Relaxed point defects in B6P (R-3m)

Each is one defect in a periodic cell, named by the atoms that it adds and removes. Nearby atoms may have rearranged, and its site needn't be the most stable one. Unless it was free, the lattice is the bulk crystal's, which may come from another functional.

B in place of one P atom (B97P15, charge -2), loosely relaxed in r2SCAN:
112
Lattice="-5.9799 3.4525 7.8861 -5.9799 -3.4525 -7.8861 0 -6.905 7.8861" pbc="T T T"
B -5.98 -3.456 -6.737
B -6.917 -4.001 -3.358
B -5.046 -3.997 -3.357
B -5.978 -2.375 -3.358
P -5.978 -6.914 -2.82
P -8.969 -1.732 -2.817
P -2.986 -1.731 -2.819
B -5.98 -5.071 -2.304
B -7.373 -2.654 -2.307
B -4.583 -2.651 -2.305
B -7.374 -4.264 -1.632
B -4.588 -4.261 -1.63
B -5.979 -1.847 -1.633
B -5.981 -4.547 -0.576
B -6.919 -2.915 -0.577
B -5.037 -2.911 -0.576
B -6.91 -7.487 0.593
B -5.054 -7.482 0.593
B -5.979 -5.841 0.586
B -8.051 -2.263 0.586
B -3.915 -2.266 0.585
B -9.934 -2.25 0.592
B -2.031 -2.246 0.592
B -9.002 -0.638 0.593
B -2.956 -0.637 0.592
P -8.965 -5.183 1.125
P -2.989 -5.184 1.128
P -5.978 -0.009 1.127
B -5.979 -8.666 1.604
B -7.37 -6.123 1.634
B -4.588 -6.119 1.636
B -8.986 -3.331 1.635
B -2.977 -3.331 1.635
B -10.489 -0.853 1.601
B -7.591 -0.919 1.635
B -4.367 -0.921 1.633
B -1.468 -0.852 1.602
B -7.356 -7.743 2.297
B -4.606 -7.739 2.3
B -5.98 -5.305 2.309
B -10.381 -2.507 2.296
B -7.586 -2.531 2.311
B -4.378 -2.534 2.309
B -1.582 -2.504 2.298
B -9.002 -0.121 2.296
B -2.956 -0.122 2.296
P -5.983 -3.454 2.815
B -5.982 -8.02 3.344
B -9.927 -1.178 3.342
B -2.028 -1.173 3.342
B -6.915 -6.384 3.357
B -5.042 -6.38 3.358
B -8.986 -2.808 3.357
B -2.977 -2.808 3.357
B -8.045 -1.18 3.357
B -3.911 -1.184 3.357
B -9.918 -5.733 4.54
B -8.039 -5.729 4.527
B -3.925 -5.732 4.526
B -2.047 -5.728 4.538
B -8.976 -4.099 4.526
B -2.982 -4.099 4.525
B -6.923 -0.543 4.525
B -5.043 -0.539 4.525
B -5.979 1.09 4.539
P -5.977 -3.459 5.056
B -8.981 -6.794 5.589
B -2.981 -6.794 5.588
B -10.368 -4.389 5.587
B -7.575 -4.377 5.575
B -4.383 -4.379 5.573
B -1.59 -4.386 5.588
B -5.981 -1.617 5.574
B -7.368 0.807 5.587
B -4.591 0.81 5.589
B -10.396 -6.007 6.276
B -7.579 -5.988 6.254
B -4.384 -5.99 6.252
B -1.568 -6.004 6.276
B -8.971 -3.573 6.252
B -2.988 -3.573 6.252
B -7.375 -0.81 6.251
B -4.588 -0.807 6.253
B -5.98 1.641 6.276
P -5.983 -6.91 6.767
P -8.973 -1.729 6.769
P -2.992 -1.729 6.766
B -8.974 -6.266 7.307
B -2.989 -6.266 7.307
B -9.904 -4.647 7.307
B -8.03 -4.639 7.302
B -3.925 -4.643 7.301
B -2.051 -4.643 7.307
B -5.981 -1.091 7.301
B -6.912 0.535 7.307
B -5.045 0.54 7.307
B -6.918 -4.002 8.473
B -5.044 -3.998 8.473
B -5.977 -2.372 8.473
B -5.979 -5.071 9.526
B -7.373 -2.653 9.524
B -4.582 -2.651 9.527
B -7.379 -4.267 10.199
B -4.581 -4.265 10.201
B -5.978 -1.841 10.199
P -8.982 -5.186 10.705
P -2.982 -5.187 10.708
P -5.983 0.006 10.706
B -5.98 -4.542 11.25
B -6.913 -2.919 11.25
B -5.041 -2.915 11.25
P -5.987 -3.453 14.828

B in place of one P atom (B97P15, charge -1, atomic moments summing to 0.7 μB), loosely relaxed in r2SCAN:
112
Lattice="-5.9799 3.4525 7.8861 -5.9799 -3.4525 -7.8861 0 -6.905 7.8861" pbc="T T T"
B -5.912 -3.505 -6.825
B -5.046 -3.997 -3.357
B -6.916 -3.994 -3.349
B -5.983 -2.379 -3.348
P -5.976 -6.913 -2.82
P -8.968 -1.732 -2.808
P -2.986 -1.732 -2.818
B -5.979 -5.072 -2.303
B -7.373 -2.653 -2.295
B -4.582 -2.651 -2.303
B -7.373 -4.266 -1.626
B -4.584 -4.263 -1.63
B -5.977 -1.847 -1.625
B -5.977 -4.553 -0.576
B -6.911 -2.92 -0.569
B -5.03 -2.912 -0.576
B -6.929 -7.492 0.593
B -5.056 -7.51 0.591
B -5.984 -5.855 0.585
B -9.918 -2.258 0.58
B -8.04 -2.268 0.588
B -3.907 -2.256 0.584
B -2.011 -2.231 0.59
B -8.986 -0.646 0.581
B -2.961 -0.619 0.592
P -8.97 -5.183 1.125
P -2.989 -5.185 1.122
P -5.981 -0.006 1.125
B -6.029 -8.63 1.646
B -7.378 -6.122 1.633
B -4.589 -6.134 1.638
B -8.981 -3.333 1.635
B -2.966 -3.323 1.637
B -10.461 -0.867 1.586
B -7.587 -0.921 1.635
B -4.371 -0.915 1.633
B -1.524 -0.824 1.642
B -4.605 -7.757 2.312
B -7.38 -7.735 2.31
B -5.979 -5.316 2.305
B -10.377 -2.509 2.294
B -7.581 -2.533 2.311
B -4.37 -2.529 2.304
B -1.568 -2.496 2.311
B -8.998 -0.123 2.294
B -2.976 -0.107 2.309
P -5.979 -3.457 2.813
B -9.926 -1.178 3.342
B -5.993 -8.019 3.359
B -6.919 -6.38 3.361
B -5.045 -6.386 3.362
B -8.983 -2.805 3.359
B -2.976 -2.801 3.361
B -8.046 -1.182 3.359
B -3.918 -1.182 3.361
B -2.035 -1.165 3.358
B -9.918 -5.73 4.535
B -8.041 -5.725 4.525
B -3.926 -5.733 4.526
B -2.048 -5.727 4.536
B -8.977 -4.096 4.527
B -2.982 -4.097 4.526
B -6.925 -0.542 4.526
B -5.047 -0.539 4.525
B -5.98 1.089 4.536
P -5.977 -3.459 5.059
B -8.977 -6.794 5.584
B -2.983 -6.795 5.586
B -10.368 -4.387 5.587
B -7.576 -4.375 5.575
B -4.384 -4.378 5.572
B -1.59 -4.383 5.586
B -5.983 -1.616 5.574
B -7.369 0.807 5.587
B -4.589 0.806 5.584
B -10.383 -6.007 6.266
B -7.576 -5.987 6.25
B -4.385 -5.99 6.25
B -1.573 -6.001 6.271
B -8.972 -3.574 6.255
B -2.989 -3.571 6.251
B -7.375 -0.808 6.254
B -4.587 -0.81 6.25
B -5.974 1.63 6.266
P -5.982 -6.908 6.765
P -8.971 -1.73 6.768
P -2.993 -1.73 6.767
B -8.967 -6.27 7.303
B -2.99 -6.258 7.304
B -9.901 -4.657 7.307
B -8.028 -4.64 7.302
B -3.929 -4.641 7.3
B -2.06 -4.647 7.304
B -5.979 -1.092 7.301
B -6.902 0.539 7.307
B -5.037 0.537 7.303
B -6.919 -4.001 8.471
B -5.047 -3.996 8.472
B -5.979 -2.372 8.471
B -5.983 -5.069 9.526
B -7.375 -2.652 9.522
B -4.586 -2.648 9.526
B -7.382 -4.264 10.197
B -4.59 -4.259 10.201
B -5.982 -1.839 10.197
P -8.975 -5.191 10.711
P -3 -5.178 10.72
P -5.976 0.005 10.71
B -5.985 -4.539 11.25
B -6.916 -2.916 11.25
B -5.045 -2.911 11.25
P -5.981 -3.457 14.786

B in place of one P atom (B97P15, charge +1, atomic moments summing to 0.8 μB), loosely relaxed in r2SCAN:
112
Lattice="-5.9799 3.4525 7.8861 -5.9799 -3.4525 -7.8861 0 -6.905 7.8861" pbc="T T T"
B -5.971 -3.804 -6.938
B -6.923 -3.991 -3.359
B -5.1 -3.964 -3.351
B -5.99 -2.367 -3.348
P -5.983 -6.923 -2.821
P -8.98 -1.728 -2.813
P -2.977 -1.723 -2.809
B -5.985 -5.083 -2.312
B -7.388 -2.645 -2.299
B -4.574 -2.638 -2.308
B -7.39 -4.271 -1.634
B -4.574 -4.268 -1.64
B -5.981 -1.829 -1.626
B -5.978 -4.56 -0.586
B -6.89 -2.934 -0.598
B -5.031 -2.911 -0.578
B -6.94 -7.487 0.588
B -5.03 -7.498 0.591
B -5.981 -5.854 0.581
B -9.934 -2.27 0.578
B -3.905 -2.258 0.583
B -2.017 -2.251 0.578
B -8.077 -2.246 0.613
B -8.979 -0.634 0.58
B -2.973 -0.626 0.578
P -8.978 -5.185 1.119
P -2.978 -5.175 1.118
P -5.971 -0.002 1.131
B -7.384 -6.109 1.632
B -4.574 -6.108 1.639
B -8.985 -3.349 1.645
B -2.967 -3.323 1.642
B -10.456 -0.863 1.62
B -7.572 -0.913 1.639
B -4.37 -0.918 1.63
B -1.52 -0.831 1.632
B -5.996 -8.398 1.716
B -7.409 -7.708 2.34
B -4.558 -7.717 2.343
B -5.978 -5.313 2.298
B -10.386 -2.538 2.317
B -7.574 -2.537 2.311
B -4.369 -2.532 2.302
B -1.572 -2.509 2.32
B -8.986 -0.1 2.298
B -2.969 -0.111 2.296
P -5.974 -3.463 2.811
B -9.875 -1.211 3.33
B -5.988 -7.977 3.388
B -6.921 -6.352 3.371
B -5.035 -6.353 3.376
B -8.974 -2.816 3.367
B -2.982 -2.807 3.369
B -8.037 -1.181 3.363
B -3.91 -1.182 3.359
B -2.046 -1.177 3.354
B -9.919 -5.73 4.532
B -8.045 -5.718 4.533
B -3.919 -5.718 4.533
B -2.045 -5.726 4.533
B -8.975 -4.104 4.536
B -2.981 -4.094 4.531
B -6.914 -0.543 4.524
B -5.042 -0.543 4.52
B -5.979 1.086 4.523
P -5.976 -3.461 5.057
B -8.977 -6.795 5.581
B -2.986 -6.789 5.585
B -10.371 -4.388 5.588
B -7.572 -4.373 5.584
B -4.382 -4.376 5.579
B -1.592 -4.386 5.591
B -5.979 -1.62 5.571
B -7.369 0.8 5.579
B -4.588 0.803 5.58
B -7.372 -0.813 6.248
B -4.587 -0.812 6.248
B -5.977 1.614 6.247
B -10.383 -6.011 6.261
B -7.577 -5.989 6.254
B -4.384 -5.987 6.252
B -1.583 -6.003 6.268
B -8.972 -3.576 6.258
B -2.988 -3.577 6.257
P -5.98 -6.896 6.777
P -8.961 -1.736 6.762
P -3.001 -1.738 6.765
B -8.974 -6.265 7.301
B -2.994 -6.265 7.305
B -9.894 -4.666 7.305
B -2.068 -4.659 7.309
B -8.027 -4.642 7.308
B -3.932 -4.642 7.308
B -5.979 -1.099 7.3
B -6.904 0.534 7.299
B -5.053 0.531 7.296
B -6.917 -4 8.469
B -5.046 -3.999 8.468
B -5.979 -2.375 8.466
B -5.982 -5.066 9.524
B -7.372 -2.652 9.52
B -4.589 -2.652 9.524
B -7.373 -4.258 10.195
B -4.593 -4.258 10.199
B -5.982 -1.847 10.194
P -8.953 -5.18 10.734
P -3.01 -5.182 10.725
P -5.986 -0.012 10.713
B -5.984 -4.539 11.251
B -6.917 -2.913 11.252
B -5.047 -2.912 11.251
P -5.983 -3.467 14.758

P in place of one B atom (B95P17, charge -2), loosely relaxed in r2SCAN:
112
Lattice="-5.9799 3.4525 7.8861 -5.9799 -3.4525 -7.8861 0 -6.905 7.8861" pbc="T T T"
P -5.973 -3.464 -6.771
B -6.903 -3.994 -3.369
B -5.039 -3.968 -3.369
B -5.978 -2.367 -3.36
P -5.94 -6.927 -2.813
P -8.963 -1.723 -2.756
P -2.989 -1.728 -2.829
B -5.968 -5.067 -2.324
B -7.371 -2.663 -2.305
B -4.582 -2.635 -2.307
B -7.386 -4.281 -1.653
B -4.575 -4.254 -1.644
B -5.983 -1.836 -1.628
B -5.97 -4.541 -0.607
B -6.91 -2.931 -0.58
B -5.034 -2.909 -0.588
B -6.887 -7.468 0.533
B -5.947 -5.839 0.533
B -5.012 -7.464 0.565
B -9.894 -2.283 0.598
B -8.034 -2.28 0.595
B -3.922 -2.272 0.584
B -2.049 -2.269 0.588
B -8.966 -0.643 0.588
B -2.982 -0.645 0.584
P -2.977 -5.178 1.115
P -5.97 -0.006 1.097
B -5.968 -8.528 1.608
B -7.318 -6.133 1.552
B -4.568 -6.104 1.608
P -8.937 -5.197 1.584
B -2.985 -3.34 1.64
B -10.358 -0.918 1.631
B -7.565 -0.903 1.622
B -4.379 -0.923 1.634
B -1.589 -0.922 1.64
B -8.961 -3.309 1.698
B -7.363 -7.732 2.259
B -4.583 -7.712 2.296
B -5.955 -5.295 2.259
B -10.35 -2.512 2.341
B -7.564 -2.49 2.322
B -4.385 -2.536 2.313
B -1.587 -2.535 2.317
B -8.963 -0.088 2.282
B -2.985 -0.111 2.313
P -5.99 -3.451 2.824
B -5.977 -8.002 3.347
B -6.843 -6.406 3.265
B -5.029 -6.36 3.347
B -8.015 -1.11 3.347
B -2.988 -2.814 3.363
B -8.938 -2.635 3.419
B -3.925 -1.185 3.361
B -2.046 -1.181 3.363
B -9.899 -1.122 3.352
P -8.467 -5.467 3.767
B -3.929 -5.723 4.525
B -2.073 -5.735 4.516
B -2.984 -4.108 4.516
B -6.914 -0.529 4.53
B -5.058 -0.533 4.519
B -5.989 1.073 4.53
B -10.092 -5.979 4.605
B -8.84 -3.804 4.605
P -5.978 -3.457 5.127
B -10.31 -4.405 5.498
B -2.999 -6.798 5.578
B -4.37 -4.369 5.58
B -1.586 -4.381 5.561
B -5.975 -1.609 5.576
B -7.374 0.804 5.586
B -4.584 0.8 5.576
B -8.974 -6.856 5.695
B -7.52 -4.336 5.693
B -1.594 -5.994 6.241
B -2.976 -3.546 6.232
B -4.564 -0.818 6.236
B -10.353 -6.009 6.294
B -7.596 -5.971 6.264
B -4.392 -5.984 6.257
B -8.941 -3.564 6.294
B -7.37 -0.812 6.254
B -5.972 1.609 6.254
P -6.012 -6.886 6.75
P -8.963 -1.726 6.77
P -2.989 -1.728 6.758
B -8.968 -6.28 7.335
B -2.988 -6.269 7.297
B -9.877 -4.654 7.323
B -8.014 -4.628 7.334
B -3.907 -4.633 7.304
B -2.043 -4.642 7.279
B -5.965 -1.086 7.308
B -6.91 0.537 7.305
B -5.032 0.53 7.308
B -6.915 -3.996 8.474
B -5.032 -3.986 8.481
B -5.959 -2.373 8.485
B -5.989 -5.081 9.508
B -7.373 -2.653 9.518
B -4.603 -2.669 9.585
B -7.394 -4.277 10.169
B -4.614 -4.288 10.209
B -5.988 -1.865 10.228
P -8.978 -5.172 10.681
P -2.997 -5.17 10.714
P -5.966 -0.009 10.731
B -6.035 -4.588 11.233
B -6.966 -2.95 11.239
B -5.175 -3.026 11.306
P -5.975 -3.457 14.652

P in place of one B atom (B95P17, charge -4), loosely relaxed in r2SCAN:
112
Lattice="-5.9799 3.4525 7.8861 -5.9799 -3.4525 -7.8861 0 -6.905 7.8861" pbc="T T T"
P -6 -3.458 -6.772
B -6.011 -2.622 -3.421
B -6.956 -4.106 -3.324
B -5.06 -4.097 -3.332
P -6.002 -6.902 -2.756
P -8.984 -1.731 -2.843
P -3.021 -1.717 -2.84
B -6.008 -5.102 -2.252
B -7.395 -2.699 -2.328
B -4.609 -2.693 -2.337
B -6 -1.882 -1.712
B -7.412 -4.284 -1.605
B -4.607 -4.278 -1.611
B -6.005 -4.565 -0.557
B -6.928 -2.901 -0.587
B -5.069 -2.898 -0.596
B -6.918 -7.407 0.58
B -5.065 -7.443 0.598
B -6.023 -5.857 0.581
B -9.931 -2.275 0.584
B -8.056 -2.255 0.59
B -3.949 -2.254 0.578
B -2.073 -2.265 0.583
B -8.977 -0.649 0.588
B -3.02 -0.645 0.578
P -3.005 -5.176 1.111
P -6.003 0.003 1.126
P -8.927 -5.212 1.171
B -6.008 -8.536 1.603
B -4.59 -6.081 1.603
B -8.997 -3.36 1.627
B -3.012 -3.338 1.632
B -10.387 -0.919 1.628
B -4.428 -0.905 1.648
B -1.613 -0.915 1.633
B -7.574 -0.9 1.663
B -7.426 -7.802 2.272
B -5.935 -5.221 2.275
B -10.393 -2.536 2.298
B -7.605 -2.521 2.317
B -4.397 -2.518 2.309
B -1.61 -2.532 2.305
B -8.999 -0.109 2.312
B -3.016 -0.127 2.31
B -4.649 -7.683 2.399
P -5.983 -3.439 2.761
P -7.486 -6.048 2.931
B -6.073 -8.43 3.263
B -4.713 -6.077 3.263
B -9.018 -2.798 3.36
B -2.991 -2.795 3.361
B -9.935 -1.209 3.361
B -8.075 -1.184 3.368
B -3.929 -1.194 3.365
B -2.073 -1.206 3.362
B -5.95 -6.931 4
B -8.281 -5.586 4.528
B -3.732 -5.581 4.464
B -6.946 -0.539 4.517
B -5.074 -0.536 4.513
B -6.005 1.09 4.517
B -10.041 -5.673 4.575
B -1.981 -5.668 4.553
B -9.086 -4.018 4.575
B -2.921 -4.021 4.562
P -5.993 -3.454 5.039
B -2.971 -6.759 5.548
B -9.03 -6.778 5.565
B -7.624 -4.341 5.565
B -4.359 -4.343 5.556
B -1.584 -4.343 5.634
B -6.004 -1.613 5.57
B -7.403 0.812 5.564
B -4.605 0.809 5.569
B -10.421 -4.351 5.654
P -5.991 -6.909 5.925
B -7.619 -5.968 6.188
B -4.369 -5.959 6.173
B -7.398 -0.802 6.239
B -4.607 -0.805 6.235
B -6.002 1.614 6.239
B -10.405 -5.979 6.287
B -1.598 -5.969 6.274
B -9.004 -3.551 6.288
B -2.995 -3.536 6.28
P -8.98 -1.714 6.774
P -3.031 -1.71 6.801
B -8.964 -6.265 7.303
B -3.024 -6.258 7.29
B -8.035 -4.655 7.304
B -3.95 -4.646 7.297
B -2.048 -4.615 7.328
B -6.003 -1.077 7.296
B -6.933 0.541 7.296
B -5.068 0.542 7.296
B -9.916 -4.643 7.355
B -6.924 -3.999 8.474
B -5.072 -3.994 8.477
B -5.992 -2.36 8.472
B -6.006 -5.089 9.55
B -7.395 -2.644 9.515
B -4.586 -2.627 9.515
B -7.403 -4.25 10.198
B -4.617 -4.252 10.204
B -5.998 -1.83 10.185
P -3.012 -5.197 10.648
P -9.025 -5.155 10.671
P -5.998 0.002 10.725
B -6.918 -2.89 11.248
B -5.084 -2.89 11.248
B -6.01 -4.514 11.254
P -6.004 -3.461 14.665

P in place of one B atom (B95P17, charge -1, atomic moments summing to 0.6 μB), loosely relaxed in r2SCAN:
112
Lattice="-5.9799 3.4525 7.8861 -5.9799 -3.4525 -7.8861 0 -6.905 7.8861" pbc="T T T"
P -5.973 -3.468 -6.773
B -6.911 -3.99 -3.365
B -5.045 -3.971 -3.368
B -5.975 -2.368 -3.358
P -5.971 -6.911 -2.815
P -8.958 -1.72 -2.795
P -2.985 -1.729 -2.828
B -5.976 -5.06 -2.319
B -7.37 -2.655 -2.303
B -4.58 -2.637 -2.307
B -7.388 -4.274 -1.645
B -4.578 -4.253 -1.644
B -5.98 -1.836 -1.627
B -5.969 -4.54 -0.603
B -6.909 -2.928 -0.577
B -5.033 -2.909 -0.586
B -6.879 -7.472 0.531
B -5.938 -5.844 0.532
B -5.008 -7.466 0.573
B -9.895 -2.287 0.595
B -8.03 -2.28 0.598
B -3.921 -2.272 0.584
B -2.048 -2.269 0.59
B -8.964 -0.648 0.586
B -2.982 -0.646 0.584
P -2.974 -5.177 1.115
P -5.97 -0.007 1.111
B -7.305 -6.14 1.549
P -8.927 -5.203 1.524
B -5.959 -8.536 1.61
B -4.557 -6.108 1.609
B -2.985 -3.339 1.642
B -10.359 -0.92 1.625
B -7.565 -0.91 1.631
B -4.378 -0.924 1.636
B -1.59 -0.923 1.643
B -8.961 -3.318 1.693
B -7.352 -7.74 2.257
B -4.571 -7.719 2.296
B -5.943 -5.3 2.257
B -10.361 -2.514 2.331
B -7.571 -2.501 2.332
B -4.384 -2.535 2.312
B -1.59 -2.533 2.32
B -8.965 -0.093 2.286
B -2.986 -0.113 2.312
P -5.987 -3.454 2.821
B -5.963 -8.012 3.346
B -6.81 -6.425 3.258
B -5.013 -6.366 3.346
B -2.991 -2.814 3.366
B -8.968 -2.665 3.407
B -3.926 -1.185 3.362
B -2.048 -1.181 3.366
B -9.909 -1.13 3.35
B -8.023 -1.125 3.357
P -8.405 -5.506 3.783
B -3.927 -5.724 4.528
B -2.074 -5.729 4.518
B -2.99 -4.104 4.521
B -6.916 -0.531 4.532
B -5.052 -0.535 4.521
B -5.988 1.076 4.532
B -10.105 -5.877 4.608
B -8.933 -3.846 4.608
P -5.98 -3.466 5.09
B -8.96 -6.809 5.636
B -2.997 -6.799 5.578
B -10.354 -4.38 5.563
B -7.553 -4.371 5.636
B -4.376 -4.374 5.583
B -1.596 -4.378 5.567
B -5.976 -1.613 5.577
B -7.373 0.805 5.589
B -4.58 0.804 5.577
B -1.596 -5.992 6.242
B -2.982 -3.548 6.241
B -4.564 -0.817 6.239
B -10.361 -6.003 6.294
B -7.586 -5.977 6.282
B -4.389 -5.986 6.258
B -8.951 -3.562 6.295
B -7.368 -0.811 6.257
B -5.971 1.609 6.257
P -5.999 -6.893 6.763
P -8.966 -1.721 6.773
P -2.989 -1.726 6.775
B -8.957 -6.266 7.334
B -2.987 -6.27 7.299
B -9.881 -4.652 7.329
B -8.022 -4.646 7.333
B -3.909 -4.636 7.309
B -2.043 -4.644 7.283
B -5.963 -1.087 7.307
B -6.907 0.536 7.308
B -5.03 0.53 7.307
B -6.91 -3.997 8.472
B -5.03 -3.99 8.484
B -5.956 -2.371 8.481
B -5.984 -5.077 9.517
B -7.372 -2.653 9.511
B -4.596 -2.664 9.579
B -7.391 -4.273 10.172
B -4.609 -4.276 10.218
B -5.993 -1.854 10.217
P -8.971 -5.177 10.694
P -2.992 -5.171 10.709
P -5.972 -0.005 10.728
B -6.026 -4.572 11.243
B -6.965 -2.937 11.237
B -5.166 -2.984 11.293
P -5.982 -3.457 14.66

P in place of one B atom (B95P17, charge -3, atomic moments summing to 0.5 μB), loosely relaxed in r2SCAN:
112
Lattice="-5.9799 3.4525 7.8861 -5.9799 -3.4525 -7.8861 0 -6.905 7.8861" pbc="T T T"
P -6.003 -3.457 -6.784
B -6.026 -2.633 -3.411
B -6.96 -4.115 -3.32
B -5.063 -4.097 -3.332
P -5.996 -6.906 -2.756
P -8.985 -1.743 -2.849
P -3.016 -1.721 -2.842
B -7.399 -2.708 -2.325
B -4.611 -2.698 -2.337
B -6.005 -5.107 -2.25
B -6.001 -1.893 -1.707
B -7.41 -4.289 -1.602
B -4.605 -4.279 -1.612
B -6.002 -4.563 -0.557
B -6.93 -2.905 -0.584
B -5.068 -2.902 -0.594
B -6.915 -7.406 0.576
B -5.07 -7.441 0.605
B -6.023 -5.859 0.576
B -9.929 -2.275 0.584
B -8.054 -2.255 0.593
B -3.951 -2.256 0.579
B -2.072 -2.266 0.584
B -8.973 -0.65 0.582
B -3.02 -0.644 0.579
P -3.007 -5.171 1.104
P -6.005 0.004 1.121
P -8.948 -5.201 1.208
B -6.022 -8.534 1.602
B -4.6 -6.069 1.602
B -8.996 -3.347 1.64
B -3.012 -3.337 1.633
B -10.388 -0.916 1.624
B -4.43 -0.904 1.645
B -1.614 -0.916 1.633
B -7.576 -0.894 1.662
B -7.429 -7.78 2.303
B -5.956 -5.225 2.3
B -10.396 -2.532 2.299
B -7.605 -2.512 2.322
B -4.395 -2.516 2.308
B -1.61 -2.532 2.305
B -9.005 -0.103 2.309
B -3.016 -0.128 2.308
B -4.683 -7.663 2.475
P -7.587 -5.986 2.8
P -5.985 -3.423 2.786
B -6.111 -8.444 3.269
B -4.726 -6.036 3.27
B -9.019 -2.787 3.364
B -2.99 -2.792 3.362
B -9.938 -1.203 3.359
B -8.078 -1.176 3.369
B -3.93 -1.192 3.365
B -2.075 -1.207 3.362
B -5.785 -7.03 4.002
B -8.275 -5.59 4.499
B -3.732 -5.563 4.474
B -6.949 -0.534 4.518
B -5.074 -0.533 4.51
B -6.011 1.092 4.518
B -10.04 -5.679 4.57
B -1.983 -5.666 4.553
B -9.08 -4.016 4.57
B -2.915 -4.014 4.566
P -5.982 -3.445 5.037
B -9.027 -6.782 5.542
B -2.968 -6.756 5.548
B -7.619 -4.342 5.542
B -4.353 -4.337 5.56
B -1.579 -4.344 5.636
B -6.004 -1.607 5.567
B -7.402 0.811 5.571
B -4.609 0.809 5.567
B -10.414 -4.355 5.652
P -5.968 -6.923 5.948
B -7.602 -5.978 6.142
B -4.361 -5.955 6.178
B -7.397 -0.802 6.241
B -4.603 -0.805 6.233
B -6.002 1.613 6.241
B -10.394 -5.984 6.286
B -1.595 -5.97 6.273
B -8.993 -3.557 6.287
B -2.989 -3.536 6.285
P -8.981 -1.717 6.777
P -3.027 -1.714 6.779
B -8.946 -6.279 7.283
B -3.02 -6.258 7.291
B -8.013 -4.664 7.284
B -3.948 -4.644 7.301
B -2.048 -4.619 7.329
B -5.998 -1.079 7.294
B -6.933 0.541 7.298
B -5.063 0.541 7.294
B -9.902 -4.65 7.354
B -6.922 -4.003 8.468
B -5.072 -3.996 8.479
B -5.992 -2.362 8.47
B -6.011 -5.091 9.548
B -7.399 -2.644 9.51
B -4.597 -2.634 9.526
B -4.624 -4.256 10.208
B -7.411 -4.248 10.195
B -6.003 -1.829 10.185
P -9.029 -5.153 10.704
P -3.026 -5.203 10.674
P -6.001 0.002 10.724
B -6.925 -2.89 11.245
B -6.018 -4.515 11.255
B -5.094 -2.894 11.25
P -6.001 -3.461 14.663
